Relaxed crystal structures

YSnF7 (P21/m), relaxed in PBE:
{"group": "P2_1/m", "cell": {"a": 6.028, "b": 5.8, "c": 8.276, "beta": 103.53}, "sites": [["Y", "2e", 0.1525, 0.25, 0.1899], ["Sn", "2e", 0.317, 0.25, 0.7263], ["F", "2a", 0, 0, 0], ["F", "2e", 0.2759, 0.25, 0.4811], ["F", "2e", 0.3709, 0.25, 0.9719], ["F", "4f", 0.0847, 0.5018, 0.7028], ["F", "4f", 0.436, 0.5132, 0.2586]]}

Cs2SnF6 (P-3m1), relaxed in PBE:
{"group": "P-3m1", "cell": {"a": 6.453, "c": 5.211}, "sites": [["Sn", "1a", 0, 0, 0], ["Cs", "2d", "1/3", "2/3", 0.6983], ["F", "6i", 0.1495, 0.8505, 0.2133]]}

BaSnF6 (R-3), relaxed in PBE:
{"group": "R-3", "cell": {"a": 7.621, "c": 7.531}, "sites": [["Sn", "3a", 0, 0, 0], ["Ba", "3b", 0, 0, 0.5], ["F", "18f", 0.0907, 0.2359, 0.1644]]}

BaSnF6 (Fm-3m), relaxed in PBE:
{"group": "Fm-3m", "cell": {"a": 9.194}, "sites": [["Sn", "4a", 0, 0, 0], ["Ba", "4b", 0.5, 0.5, 0.5], ["F", "24e", 0.2174, 0, 0]]}

BaSnF6 (P63/mmc), relaxed in PBE:
{"group": "P6_3/mmc", "cell": {"a": 6.347, "c": 11.072}, "sites": [["Sn", "2a", 0, 0, 0], ["Ba", "2c", "1/3", "2/3", 0.25], ["F", "12k", 0.1485, 0.297, 0.1041]]}
